Relaxed structures from a DFT study of the C54 TiSi2(001) / 4 atomic planes of Mo2N (fcc metal with ordered N in half of its octahedral holes)(001) / C54 TiSi2(001) junction

They can include metastable forms and reference structures, such as a clean host or a free molecule. Learned potentials proposed many of the starting structures, and made any amorphous part.

The stack (Mo64N32Si138Ti69), relaxed in r2SCAN under constraints:
303
Lattice="8.3463 0 0 -4.1159 16.7735 0 0 0 41" pbc="T T F"
Si 0.683 1.227 6.501
Si 3.499 1.17 6.501
Ti 6.264 1.198 6.5
Si -0.666 3.566 6.501
Ti 2.099 3.594 6.5
Si 4.864 3.623 6.501
Si 0.699 6.019 6.501
Si 3.515 5.962 6.501
Ti 6.28 5.991 6.5
Si -0.65 8.358 6.501
Ti 2.115 8.387 6.5
Si 4.88 8.415 6.501
Ti -2.05 10.783 6.5
Si 0.715 10.811 6.501
Si 3.531 10.754 6.501
Si -0.634 13.151 6.501
Ti 2.132 13.179 6.5
Si 4.897 13.208 6.501
Si 3.548 15.547 6.501
Ti -2.033 15.575 6.5
Si 0.732 15.604 6.501
Ti 0 0 8.628
Si 2.765 0.029 8.627
Si 1.416 2.368 8.627
Ti 4.181 2.396 8.628
Si 6.946 2.425 8.627
Ti 0.016 4.792 8.628
Si 2.781 4.821 8.627
Si 5.598 4.764 8.627
Si -1.384 7.217 8.627
Si 1.433 7.16 8.627
Ti 4.198 7.189 8.628
Ti 0.033 9.585 8.628
Si 2.798 9.613 8.627
Si 5.614 9.556 8.627
Si -1.367 12.01 8.627
Si 1.449 11.953 8.627
Ti 4.214 11.981 8.628
Si -2.716 14.349 8.627
Ti 0.049 14.377 8.628
Si 2.814 14.406 8.627
Si 1.465 16.745 8.627
Ti 0.011 2.401 10.74
Si 5.588 2.351 10.739
Ti 0.024 7.19 10.744
Si 2.795 7.24 10.745
Si 6.936 0.039 10.757
Si 2.776 2.437 10.754
Si 1.434 4.757 10.756
Ti 4.193 4.795 10.764
Si 6.951 4.836 10.757
Si 5.608 7.149 10.758
Si -1.394 9.628 10.778
Si 1.447 9.551 10.756
Ti 4.213 9.6 10.781
Si -2.704 11.949 10.809
Ti 0.031 11.97 10.766
Si 2.808 12.042 10.77
Si 1.451 14.324 10.76
Si -1.378 14.399 10.812
Ti 4.217 14.374 10.789
Si -2.697 16.723 10.778
Ti 0.05 16.76 10.778
Ti 2.089 1.233 12.895
Si 4.867 1.237 12.864
Si 7.709 1.156 12.865
Si 0.69 3.639 12.875
Si 3.517 3.558 12.872
Ti 6.303 3.554 12.853
Si -0.629 5.943 12.882
Ti 2.105 6.026 12.858
Si 4.89 6.018 12.881
Ti -2.039 8.347 12.908
Si 3.533 8.343 12.87
Si 0.694 8.428 12.868
Si -0.647 10.73 12.923
Ti 2.117 10.792 12.868
Si 0.674 13.204 12.87
Si -0.627 15.549 12.935
Si -3.454 15.622 12.946
Ti 2.164 15.564 12.859
Si 4.864 10.847 12.951
Si 3.537 13.134 12.962
Ti -2.096 13.185 13.053
Si 3.548 1.093 15.04
Ti 6.289 1.478 15.016
Si -0.666 3.804 14.988
Si 4.947 3.816 14.967
Si 0.748 5.773 14.995
Si 3.476 5.765 14.979
Ti 2.117 8.115 15.025
Si 3.452 10.504 15.007
Si 0.769 10.582 14.953
Ti 1.954 13.18 14.974
Si 0.866 15.826 14.959
Si 3.514 15.831 15.008
Si 0.648 1.116 15.059
Ti 2.113 3.417 15.067
Ti 6.306 6.174 15.082
Si -0.548 8.466 15.064
Si 4.851 8.476 15.06
Ti -2.044 10.785 15.171
Si -0.575 13.142 15.188
Ti -2.033 15.53 15.158
Si 4.509 13.221 15.438
Mo 4.221 2.571 16.998
Mo 4.22 6.993 17.014
Mo 0.035 2.571 17.069
Mo 0.084 7.001 17.084
Mo 0.118 11.421 17.139
Mo 0.128 14.883 17.06
N 6.301 2.444 17.175
N 2.141 2.82 17.178
N 6.316 6.724 17.191
N 2.161 7.112 17.179
N -1.958 11.016 17.248
Mo 2.162 0.612 17.273
Mo 6.287 4.602 17.27
Mo 2.17 4.95 17.272
Mo -1.999 8.905 17.258
Mo 4.26 11.17 17.29
Mo 4.265 15.174 17.303
N -1.928 15.289 17.262
Mo 6.208 0.329 17.362
Mo 2.211 9.217 17.409
Mo -2.107 13.162 17.355
N 2.139 11.207 17.473
N 2.15 15.118 17.496
Mo 2.489 13.162 17.614
Mo 0.055 4.755 18.982
Mo 0.035 0.562 19.058
Mo 4.218 0.595 19.099
Mo 4.228 4.77 19.088
Mo 0.097 8.993 19.082
Mo 4.244 8.999 19.224
Mo 0.105 13.191 19.247
Mo 6.28 2.643 19.274
Mo 2.147 2.663 19.28
Mo 6.296 6.833 19.285
Mo 2.164 6.86 19.274
Mo -2.014 11.043 19.34
N 2.121 0.562 19.403
N 2.139 4.747 19.38
N 6.319 4.75 19.382
N -1.997 8.955 19.382
Mo -1.981 15.251 19.377
N 6.312 0.575 19.475
N 2.154 8.936 19.51
Mo 2.169 11.06 19.51
N -1.945 13.145 19.473
Mo 4.337 13.175 19.465
Mo 2.179 15.232 19.543
N 2.148 13.147 19.672
N 0.05 4.739 21.047
Mo 0.057 6.837 21.103
Mo 4.245 6.821 21.144
N 0.039 0.594 21.169
N 4.207 0.605 21.21
Mo 0.061 2.685 21.15
Mo 4.209 2.666 21.163
N 0.076 8.936 21.204
N 4.226 4.765 21.261
Mo 4.283 11.029 21.292
Mo 0.076 15.274 21.331
N 4.242 8.921 21.433
Mo 0.072 11.01 21.427
N 0.075 13.151 21.378
Mo 4.296 15.32 21.354
Mo 2.122 0.521 21.537
Mo 2.126 4.763 21.48
Mo 6.333 4.783 21.481
Mo -2.034 8.964 21.513
Mo 6.299 0.534 21.567
Mo 2.178 8.971 21.58
Mo -2.02 13.05 21.628
N 4.251 13.144 21.62
Mo 2.184 13.069 21.726
N 0.067 6.939 23.149
N 0.05 2.812 23.225
Mo 0.082 4.927 23.174
Mo 4.19 0.384 23.325
Mo 0.055 0.67 23.309
N 4.213 2.5 23.274
N 4.236 6.802 23.281
Mo 2.138 6.938 23.344
Mo 6.336 6.924 23.261
Mo 0.046 8.969 23.288
Mo 6.328 2.712 23.411
Mo 4.227 4.621 23.411
Mo -2.04 10.984 23.39
Mo 2.192 10.975 23.391
N 4.25 11.017 23.368
Mo 0.063 12.876 23.441
N 0.087 15.031 23.39
Mo 2.149 15.171 23.441
Mo 2.113 2.705 23.459
Mo -1.97 15.149 23.488
N 4.262 15.285 23.461
N 0.073 10.924 23.595
Mo 4.253 8.884 23.697
Mo 4.258 13.198 23.808
Si -2.122 8.791 25.182
Si 2.302 8.915 25.224
Si -2.11 12.92 25.337
Ti 4.217 1.96 25.418
Ti 4.241 6.479 25.38
Si 2.287 12.967 25.353
Si 1.357 1.56 25.541
Si 7.019 1.574 25.523
Ti 0.041 3.839 25.517
Si 2.7 4.199 25.464
Si 5.766 4.17 25.465
Si -1.279 6.225 25.544
Ti 4.272 11.079 25.469
Ti 0.077 14.307 25.493
Ti 4.266 15.917 25.46
Si 1.348 6.232 25.563
Si -1.38 16.404 25.565
Si 1.595 16.364 25.58
Ti 4.253 8.827 27.323
Si 1.324 8.826 27.445
Si -1.195 8.885 27.415
Ti 4.274 13.615 27.379
Si 5.672 6.428 27.548
Si -2.6 11.18 27.528
Ti 0.061 11.303 27.482
Si 2.828 11.251 27.521
Si 5.628 1.636 27.599
Si 2.805 1.698 27.608
Si 1.452 4.029 27.644
Ti 4.23 4.032 27.577
Si 6.973 4.112 27.647
Si 2.803 6.495 27.553
Si -1.339 13.703 27.57
Si 1.465 13.683 27.561
Si -2.696 15.972 27.621
Ti 0.099 16.067 27.644
Si 2.879 16.069 27.633
Ti 0.023 1.719 27.657
Ti 0.053 6.403 27.675
Si 3.569 7.671 29.632
Si 4.901 10.085 29.615
Si 3.589 12.398 29.615
Si 0.755 12.483 29.649
Si 7.71 0.415 29.723
Ti 2.115 0.455 29.708
Si 4.879 0.518 29.725
Si 3.537 2.834 29.714
Si 0.734 2.907 29.742
Ti 6.299 2.859 29.735
Si -0.639 5.237 29.744
Ti 2.138 5.299 29.701
Si 4.886 5.334 29.688
Si 0.74 7.741 29.698
Ti 6.329 7.698 29.659
Si -0.601 10.04 29.653
Ti 2.14 10.059 29.654
Ti -2.002 12.436 29.678
Si -3.441 14.824 29.676
Si -0.6 14.795 29.727
Ti 2.16 14.838 29.72
Si 3.527 0.449 31.831
Si 0.711 0.506 31.831
Ti 6.292 0.477 31.83
Si -0.638 2.845 31.831
Ti 2.128 2.874 31.83
Si 4.893 2.902 31.831
Si 3.544 5.241 31.831
Si 0.728 5.298 31.831
Ti 6.309 5.27 31.83
Si -0.621 7.637 31.831
Ti 2.144 7.666 31.83
Si 4.909 7.695 31.831
Si 3.56 10.034 31.831
Ti -2.021 10.062 31.83
Si 0.744 10.091 31.831
Si -0.605 12.43 31.831
Ti 2.16 12.458 31.83
Si 4.925 12.487 31.831
Si 3.577 14.826 31.831
Ti -2.005 14.855 31.83
Si 0.76 14.883 31.831
Si 1.445 1.647 33.957
Ti 4.21 1.675 33.958
Si 6.975 1.704 33.957
Si 5.626 4.043 33.957
Ti 0.045 4.072 33.958
Si 2.81 4.1 33.957
Si 1.461 6.439 33.957
Si -1.355 6.496 33.957
Ti 4.226 6.468 33.958
Si 5.643 8.836 33.957
Ti 0.061 8.864 33.958
Si 2.827 8.893 33.957
Si 1.478 11.232 33.957
Si -1.338 11.289 33.957
Ti 4.243 11.26 33.958
Si -2.687 13.628 33.957
Ti 0.078 13.657 33.958
Si 2.843 13.685 33.957
Si 1.494 16.024 33.957
Si -1.322 16.081 33.957
Ti 4.259 16.053 33.958

The stack (Mo64N32Si138Ti69), relaxed in r2SCAN under constraints:
303
Lattice="8.3463 0 0 -4.1159 16.7735 0 0 0 41" pbc="T T F"
Si 0.683 1.227 6.501
Si 3.499 1.17 6.501
Ti 6.264 1.198 6.5
Si -0.666 3.566 6.501
Ti 2.099 3.594 6.5
Si 4.864 3.623 6.501
Si 0.699 6.019 6.501
Si 3.515 5.962 6.501
Ti 6.28 5.991 6.5
Si -0.65 8.358 6.501
Ti 2.115 8.387 6.5
Si 4.88 8.415 6.501
Ti -2.05 10.783 6.5
Si 0.715 10.811 6.501
Si 3.531 10.754 6.501
Si -0.634 13.151 6.501
Ti 2.132 13.179 6.5
Si 4.897 13.208 6.501
Si 3.548 15.547 6.501
Ti -2.033 15.575 6.5
Si 0.732 15.604 6.501
Ti 0 0 8.628
Si 2.765 0.029 8.627
Si 1.416 2.368 8.627
Ti 4.181 2.396 8.628
Si 6.946 2.425 8.627
Ti 0.016 4.792 8.628
Si 2.781 4.821 8.627
Si 5.598 4.764 8.627
Si -1.384 7.217 8.627
Si 1.433 7.16 8.627
Ti 4.198 7.189 8.628
Ti 0.033 9.585 8.628
Si 2.798 9.613 8.627
Si 5.614 9.556 8.627
Si -1.367 12.01 8.627
Si 1.449 11.953 8.627
Ti 4.214 11.981 8.628
Si -2.716 14.349 8.627
Ti 0.049 14.377 8.628
Si 2.814 14.406 8.627
Si 1.465 16.745 8.627
Si 5.587 2.35 10.744
Ti 0.011 2.398 10.746
Ti 0.023 7.187 10.744
Si 2.794 7.234 10.742
Si 1.446 9.548 10.748
Si 6.937 0.039 10.762
Si 2.775 2.436 10.762
Si 1.434 4.751 10.758
Ti 4.192 4.791 10.768
Si 6.949 4.832 10.759
Si 5.606 7.144 10.76
Si -1.394 9.627 10.776
Ti 4.212 9.598 10.776
Si -2.705 11.951 10.805
Ti 0.033 11.971 10.764
Si 2.812 12.045 10.765
Si 1.452 14.327 10.762
Si -1.376 14.402 10.814
Ti 4.219 14.375 10.793
Si -2.697 16.725 10.782
Ti 0.05 16.761 10.783
Ti 2.115 10.791 12.848
Ti 2.085 1.231 12.909
Si 4.867 1.237 12.873
Si 7.705 1.155 12.875
Si 0.688 3.636 12.883
Si 3.52 3.557 12.885
Ti 6.302 3.553 12.861
Si -0.633 5.939 12.879
Ti 2.105 6.024 12.859
Si 4.884 6.018 12.888
Ti -2.042 8.349 12.906
Si 3.533 8.339 12.861
Si 0.698 8.424 12.864
Si -0.648 10.733 12.917
Si 4.87 10.839 12.938
Si 0.672 13.207 12.871
Si -0.629 15.551 12.944
Ti 2.161 15.563 12.868
Si 3.54 13.133 12.96
Ti -2.094 13.185 13.049
Si -3.455 15.625 12.954
Si 0.786 10.571 14.942
Ti 6.286 1.464 15.034
Si -0.661 3.793 15.003
Si 4.954 3.819 14.987
Si 3.464 5.748 14.988
Si 0.736 5.769 14.99
Ti 2.121 8.101 15.014
Si -0.535 8.46 15.049
Si 3.438 10.509 14.969
Ti 1.958 13.136 14.971
Si 0.862 15.812 14.97
Si 3.516 15.813 15.019
Si 0.623 1.106 15.081
Si 3.558 1.092 15.056
Ti 2.105 3.408 15.08
Ti 6.309 6.169 15.085
Si 4.843 8.475 15.055
Ti -2.037 10.802 15.155
Si -0.577 13.156 15.184
Ti -2.034 15.541 15.176
Si 4.517 13.258 15.435
Mo 4.226 2.577 17.019
Mo 4.207 6.993 17.024
Mo 0.033 2.566 17.088
Mo 0.078 7.016 17.06
Mo 0.105 11.44 17.096
Mo 0.127 14.901 17.082
N 6.304 2.445 17.183
N 2.124 2.837 17.189
N 6.323 6.729 17.178
N 2.146 7.123 17.169
Mo -2.007 8.919 17.219
N -1.955 11.04 17.249
Mo 4.253 11.194 17.198
Mo 2.155 0.641 17.273
Mo 6.304 4.608 17.278
Mo 2.116 4.948 17.279
Mo 4.272 15.203 17.348
N -1.935 15.312 17.281
Mo 6.207 0.341 17.408
Mo 2.101 9.242 17.372
Mo -2.11 13.181 17.365
N 2.139 11.222 17.459
N 2.153 15.131 17.496
Mo 2.467 13.179 17.606
Mo 4.216 4.787 19.001
Mo 4.228 9.03 19.041
Mo 4.23 0.57 19.11
Mo 0.077 8.991 19.127
Mo 0.031 0.582 19.181
Mo 0.04 4.778 19.163
Mo 2.126 2.726 19.286
Mo 6.309 2.694 19.272
Mo 2.13 6.914 19.259
Mo 6.329 6.892 19.264
N -2.023 9.01 19.336
Mo 0.106 13.157 19.256
N 2.133 0.615 19.395
N 2.139 4.808 19.395
N 6.29 4.801 19.387
Mo -1.992 11.102 19.366
Mo 4.337 13.192 19.405
Mo -1.98 15.298 19.394
N 6.31 0.631 19.517
N 2.158 8.988 19.47
Mo 2.171 11.111 19.51
N -1.947 13.201 19.49
Mo 2.196 15.286 19.54
N 2.155 13.196 19.668
Mo 0.072 2.726 21.145
N 4.21 4.811 21.099
Mo 0.047 6.896 21.104
Mo 4.238 6.886 21.064
N 4.229 8.991 21.132
N 4.238 0.618 21.207
Mo 4.196 2.739 21.221
N 0.059 8.95 21.294
Mo 4.275 11.028 21.278
Mo 0.063 11.076 21.264
Mo 4.31 15.297 21.289
N 0.047 0.652 21.391
N 0.037 4.81 21.383
N 0.092 13.172 21.394
Mo 0.115 15.32 21.386
Mo 2.133 0.68 21.522
Mo 2.096 4.784 21.485
Mo 6.32 4.824 21.475
Mo -2.032 9.005 21.484
N 4.274 13.199 21.515
Mo 6.319 0.682 21.606
Mo 2.147 8.998 21.551
Mo -1.977 13.262 21.646
Mo 2.177 13.258 21.715
N 4.212 6.81 23.087
Mo 4.199 4.809 23.18
Mo 4.249 8.814 23.248
Mo 4.134 0.863 23.286
N 0.022 2.774 23.271
Mo 2.096 2.803 23.305
N 4.177 2.835 23.318
Mo 6.312 2.824 23.343
Mo 2.14 6.835 23.331
Mo 6.306 6.835 23.266
N 0.049 6.934 23.26
N 0.042 11.277 23.34
Mo 0.05 9.128 23.418
N 4.205 10.919 23.387
Mo -2.029 11.061 23.445
N 4.348 15.21 23.381
Mo -1.939 15.409 23.448
Mo 2.121 11.084 23.486
Mo 0.132 13.448 23.481
Mo 2.262 15.4 23.453
N 0.191 15.546 23.468
Mo 0.122 0.583 23.554
Mo 4.209 12.997 23.62
Mo 0.043 4.86 23.704
Si 6.38 4.94 25.138
Si 2.044 0.744 25.249
Si 2.013 4.761 25.191
Si 2.201 13.238 25.28
Ti -0.022 2.569 25.403
Ti 0.048 7.296 25.37
Ti 4.2 10.136 25.442
Ti 0 11.787 25.443
Si 6.889 0.104 25.485
Si 5.512 7.543 25.517
Si 2.928 7.574 25.541
Si -1.519 9.591 25.485
Si 1.58 9.637 25.488
Ti 4.389 14.779 25.456
Ti 0.242 16.311 25.471
Si 5.589 2.142 25.586
Si -2.598 12.253 25.587
Si -1.362 14.298 25.609
Ti 0.023 4.94 27.28
Si 5.454 4.921 27.413
Si 2.927 4.981 27.446
Ti 0.11 0.112 27.51
Si 2.865 0.15 27.537
Si 1.452 2.485 27.497
Si 1.485 7.288 27.542
Si -1.401 7.363 27.526
Si 1.514 12.108 27.528
Si 2.841 14.503 27.518
Si 5.645 0.028 27.646
Ti 4.171 2.495 27.605
Si 6.947 2.59 27.576
Ti 0.031 9.748 27.582
Si 5.607 9.706 27.628
Si 2.818 9.832 27.621
Si -1.305 12.141 27.648
Ti 4.227 12.121 27.594
Si -2.668 14.487 27.644
Ti 0.12 14.497 27.634
Ti 4.216 7.379 27.672
Si -0.603 3.736 29.626
Ti 2.146 3.729 29.648
Si 0.708 6.126 29.619
Si 3.54 1.29 29.703
Ti 6.3 1.345 29.687
Si 0.706 1.409 29.651
Si 4.912 3.769 29.676
Si 3.534 6.064 29.704
Ti 6.296 6.111 29.657
Si -0.604 8.451 29.687
Ti 2.147 8.515 29.683
Si 4.917 8.563 29.737
Ti -2.007 10.92 29.735
Si 3.575 10.9 29.725
Si 0.759 10.968 29.697
Si -0.587 13.295 29.723
Ti 2.172 13.323 29.697
Si 4.922 13.35 29.707
Ti -1.996 15.734 29.713
Si 0.762 15.749 29.739
Si 3.586 15.682 29.669
Ti 2.127 1.334 31.831
Si 7.708 1.306 31.832
Si 4.892 1.363 31.832
Si 3.543 3.702 31.832
Ti 6.308 3.731 31.831
Si 0.727 3.759 31.832
Si -0.622 6.098 31.832
Ti 2.143 6.127 31.831
Si 4.908 6.155 31.832
Ti -2.022 8.523 31.831
Si 3.559 8.495 31.832
Si 0.743 8.552 31.832
Si -0.606 10.891 31.832
Ti 2.159 10.919 31.831
Si 4.924 10.948 31.832
Ti -2.006 13.315 31.831
Si 0.759 13.344 31.832
Si 3.576 13.287 31.832
Si -3.405 15.74 31.832
Si -0.589 15.683 31.832
Ti 2.176 15.712 31.831
Si 1.444 0.108 33.958
Ti 4.209 0.136 33.959
Si 6.974 0.165 33.958
Ti 0.044 2.532 33.959
Si 5.625 2.504 33.958
Si 2.809 2.561 33.958
Si 1.46 4.9 33.958
Ti 4.225 4.929 33.959
Si 6.991 4.957 33.958
Ti 0.061 7.325 33.959
Si 5.642 7.296 33.958
Si 2.826 7.353 33.958
Si -1.339 9.75 33.958
Si 1.477 9.693 33.958
Ti 4.242 9.721 33.959
Si -2.688 12.089 33.958
Ti 0.077 12.117 33.959
Si 2.842 12.146 33.958
Si -1.323 14.542 33.958
Si 1.493 14.485 33.958
Ti 4.258 14.514 33.959

The stack (Mo64N32Si140Ti70), relaxed in r2SCAN under constraints:
306
Lattice="8.3463 0 0 -4.1159 16.7735 0 0 0 41" pbc="T T F"
Si 0.683 1.227 6.501
Si 3.499 1.17 6.501
Ti 6.264 1.198 6.5
Si -0.666 3.566 6.501
Ti 2.099 3.594 6.5
Si 4.864 3.623 6.501
Si 0.699 6.019 6.501
Si 3.515 5.962 6.501
Ti 6.28 5.991 6.5
Si -0.65 8.358 6.501
Ti 2.115 8.387 6.5
Si 4.88 8.415 6.501
Ti -2.05 10.783 6.5
Si 0.715 10.811 6.501
Si 3.531 10.754 6.501
Si -0.634 13.151 6.501
Ti 2.132 13.179 6.5
Si 4.897 13.208 6.501
Si 3.548 15.547 6.501
Ti -2.033 15.575 6.5
Si 0.732 15.604 6.501
Ti 0 0 8.628
Si 2.765 0.029 8.627
Si 1.416 2.368 8.627
Ti 4.181 2.396 8.628
Si 6.946 2.425 8.627
Ti 0.016 4.792 8.628
Si 2.781 4.821 8.627
Si 5.598 4.764 8.627
Si -1.384 7.217 8.627
Si 1.433 7.16 8.627
Ti 4.198 7.189 8.628
Ti 0.033 9.585 8.628
Si 2.798 9.613 8.627
Si 5.614 9.556 8.627
Si -1.367 12.01 8.627
Si 1.449 11.953 8.627
Ti 4.214 11.981 8.628
Si -2.716 14.349 8.627
Ti 0.049 14.377 8.628
Si 2.814 14.406 8.627
Si 1.465 16.745 8.627
Ti 0.005 2.4 10.742
Si 2.772 2.432 10.731
Si 5.586 2.356 10.747
Si 1.446 14.325 10.748
Ti 4.219 14.383 10.741
Si 6.934 0.042 10.755
Si 1.432 4.765 10.75
Ti 4.202 4.812 10.765
Si 6.947 4.863 10.774
Ti 0.03 7.189 10.786
Si 2.797 7.242 10.762
Si 5.633 7.173 10.822
Si 1.437 9.52 10.778
Si -1.394 9.623 10.832
Ti 4.212 9.59 10.777
Si -2.714 11.927 10.785
Ti 0.03 11.963 10.792
Si 2.799 11.996 10.754
Si -1.366 14.416 10.758
Si -2.705 16.73 10.756
Ti 0.055 16.769 10.766
Ti 2.067 1.232 12.847
Si 3.481 3.56 12.822
Si 3.513 13.146 12.832
Ti 2.144 15.553 12.848
Si 4.856 1.228 12.873
Si 7.684 1.156 12.883
Ti 6.299 3.56 12.86
Si 0.67 3.651 12.856
Ti 2.088 6.013 12.862
Si 4.863 6.022 12.938
Si 3.567 8.357 12.898
Ti 2.112 10.77 12.876
Ti -2.045 13.203 12.899
Si 0.718 13.218 12.885
Si -0.629 15.528 12.888
Si -3.47 15.628 12.884
Si -0.629 5.936 12.962
Si 0.694 8.43 12.96
Si -0.597 10.728 13
Si 4.871 10.825 12.951
Ti -2.031 8.387 13.074
Si 4.831 3.742 14.899
Si 4.773 13.097 14.939
Si 0.688 1.028 15.011
Si 3.44 0.999 14.979
Ti 2.083 3.346 14.988
Si -0.586 3.721 15.047
Si 3.336 5.734 15.018
Ti 2.216 8.193 15.007
Si 3.406 10.975 14.995
Ti 2.115 13.418 15.033
Si 0.781 15.79 14.976
Si 3.5 15.815 14.999
Ti 6.247 1.423 15.093
Si 0.794 5.799 15.089
Si -0.552 13.021 15.091
Ti -2.059 15.377 15.096
Ti 6.288 6.057 15.163
Si 4.738 8.464 15.208
Ti -2.075 10.775 15.198
Si 0.921 10.859 15.162
Si -0.29 8.461 15.458
Mo 4.125 2.376 16.933
Mo 4.144 14.511 17.012
Mo 0.045 14.583 17.041
Mo 0 2.287 17.115
Mo 6.246 4.233 17.094
Mo -2.125 12.757 17.13
Mo 2.149 0.267 17.211
N 6.216 2.017 17.204
Mo 2.068 4.652 17.201
Mo 4.083 6.68 17.164
Mo -2.075 8.486 17.238
Mo 4.096 10.274 17.216
N 2.088 14.367 17.228
N -2.087 14.934 17.186
Mo 2.102 16.619 17.228
N 2.083 2.504 17.279
N 6.189 6.349 17.285
Mo -0.048 6.558 17.321
Mo 2.01 12.148 17.318
N -2.216 10.627 17.38
Mo -0.172 10.579 17.424
N 4.137 4.494 17.507
Mo 1.826 8.931 17.453
N 4.109 12.407 17.482
Mo 8.296 0.101 18.931
Mo 4.145 0.104 19.024
Mo -0.029 4.376 18.999
Mo -0.05 12.628 19.141
Mo -0.095 8.508 19.225
Mo 4.072 8.463 19.239
N 2.04 0.147 19.295
N 6.217 0.152 19.31
Mo 6.21 2.232 19.313
N 6.227 4.351 19.296
Mo 2.025 6.481 19.294
Mo -2.059 14.83 19.289
Mo 2.061 14.798 19.294
Mo 2.063 2.273 19.366
N 2.017 4.367 19.413
Mo 6.183 6.43 19.438
N 6.155 8.548 19.406
Mo 4.105 12.592 19.438
N -2.127 12.711 19.366
Mo 4.099 4.388 19.472
N 1.997 8.521 19.531
N 2.009 12.711 19.461
Mo -2.148 10.633 19.565
Mo 2.015 10.618 19.576
N 8.258 0.143 20.994
Mo 4.165 14.842 21.029
Mo -0.072 2.238 21.082
N -0.04 4.352 21.114
N 4.141 0.143 21.189
Mo 4.123 2.248 21.243
Mo 2.078 0.162 21.348
Mo -0.118 6.404 21.349
Mo 4.129 6.434 21.319
N -0.069 8.523 21.303
N -0.057 12.74 21.291
Mo -0.039 14.823 21.276
Mo 6.206 0.164 21.423
Mo 6.16 4.358 21.418
N 4.089 8.502 21.37
Mo -0.087 10.616 21.403
Mo 4.126 10.634 21.413
Mo 2.021 4.294 21.545
Mo -2.149 12.735 21.543
Mo 6.182 8.505 21.585
N 4.114 12.744 21.562
Mo 2.042 12.759 21.601
N 4.111 4.326 21.676
Mo 2.008 8.525 21.68
N 4.129 14.98 23.043
Mo 0.172 0.192 23.067
N -0.104 2.151 23.16
Mo -0.296 4.103 23.2
Mo 4.017 0.133 23.339
Mo 2.018 2.185 23.341
N 4.158 2.304 23.411
N -0.069 6.175 23.439
Mo -0.095 8.339 23.397
Mo -0.05 12.682 23.404
N -0.02 14.775 23.399
N 4.095 6.572 23.45
Mo 4.108 8.701 23.468
N -0.081 10.47 23.5
N 4.112 10.905 23.491
Mo -2.155 14.972 23.522
Mo 2.098 15.135 23.524
Mo 6.202 1.869 23.605
Mo 1.985 6.309 23.554
Mo 6.202 6.341 23.58
Mo 2.035 10.72 23.583
Mo 4.101 13.049 23.576
Mo 4.114 4.455 23.717
Mo -2.166 10.718 23.663
Si 2.354 0.143 25.317
Si 5.56 0.053 25.488
Ti 4.077 2.434 25.528
Ti -0.054 14.513 25.516
Si 2.506 4.793 25.624
Si 5.697 4.788 25.619
Ti 4.09 7.062 25.567
Ti -0.066 9.837 25.609
Si -1.502 12.18 25.627
Si 1.402 12.155 25.622
Ti 8.111 0.024 25.704
Si 1.265 2.624 25.701
Si 6.983 2.66 25.738
Ti -0.053 5.108 25.662
Si -1.406 7.468 25.696
Si 1.306 7.457 25.689
Si 2.685 9.439 25.675
Si 5.482 9.418 25.698
Ti 4.107 11.725 25.687
Si -2.956 14.213 25.718
Si 2.782 14.258 25.702
Ti 4.026 0.076 27.632
Si 1.308 0.028 27.747
Si 2.66 2.514 27.734
Si 5.486 2.452 27.743
Ti 4.089 4.891 27.732
Si -1.489 14.502 27.749
Si 6.786 0.109 27.8
Ti -0.073 2.453 27.835
Si 1.344 4.831 27.822
Si 6.874 4.9 27.816
Ti -0.06 7.225 27.824
Si 5.503 7.231 27.781
Si 2.674 7.301 27.786
Si 1.35 9.604 27.804
Si -1.476 9.694 27.804
Ti 4.087 9.682 27.82
Si -2.819 12.011 27.822
Ti -0.058 12.012 27.779
Si 2.674 12.097 27.813
Si 1.345 14.391 27.752
Ti 4.093 14.468 27.847
Si 7.557 1.217 29.923
Ti 1.984 1.274 29.895
Si 4.731 1.295 29.872
Si 3.422 3.629 29.891
Si 0.582 3.704 29.932
Ti 6.162 3.656 29.904
Si -0.763 6.023 29.942
Ti 2.005 6.068 29.934
Si 4.761 6.101 29.905
Si 3.426 8.411 29.922
Si 0.594 8.498 29.924
Ti 6.181 8.455 29.912
Si -0.747 10.812 29.927
Ti 2.016 10.851 29.937
Si 4.785 10.898 29.939
Si 3.438 13.209 29.933
Ti -2.141 13.264 29.907
Si 0.596 13.295 29.906
Si -0.711 15.617 29.877
Ti 2.03 15.634 29.911
Si -3.537 15.708 29.923
Si 3.393 1.24 32.055
Si 0.577 1.297 32.055
Ti 6.158 1.269 32.053
Si -0.772 3.636 32.055
Ti 1.993 3.665 32.053
Si 4.758 3.693 32.055
Si 3.409 6.033 32.055
Si 0.593 6.09 32.055
Ti 6.174 6.061 32.053
Si -0.756 8.429 32.055
Ti 2.009 8.457 32.053
Si 4.774 8.486 32.055
Si 3.426 10.825 32.055
Ti -2.156 10.853 32.053
Si 0.609 10.882 32.055
Si -0.739 13.221 32.055
Ti 2.026 13.25 32.053
Si 4.791 13.278 32.055
Ti -2.139 15.646 32.053
Si 3.442 15.617 32.055
Si 0.626 15.674 32.055
Si 5.475 0.042 34.18
Si 2.659 0.099 34.18
Ti 8.24 0.07 34.181
Si 1.31 2.438 34.18
Ti 4.075 2.467 34.181
Si 6.841 2.495 34.18
Si 5.492 4.834 34.18
Ti -0.089 4.863 34.181
Si 2.676 4.891 34.18
Si 1.327 7.231 34.18
Si -1.489 7.288 34.18
Ti 4.092 7.259 34.181
Si 5.508 9.627 34.18
Ti -0.073 9.655 34.181
Si 2.692 9.684 34.18
Si 1.343 12.023 34.18
Si -1.473 12.08 34.18
Ti 4.108 12.052 34.181
Si -2.822 14.419 34.18
Ti -0.057 14.448 34.181
Si 2.708 14.476 34.18
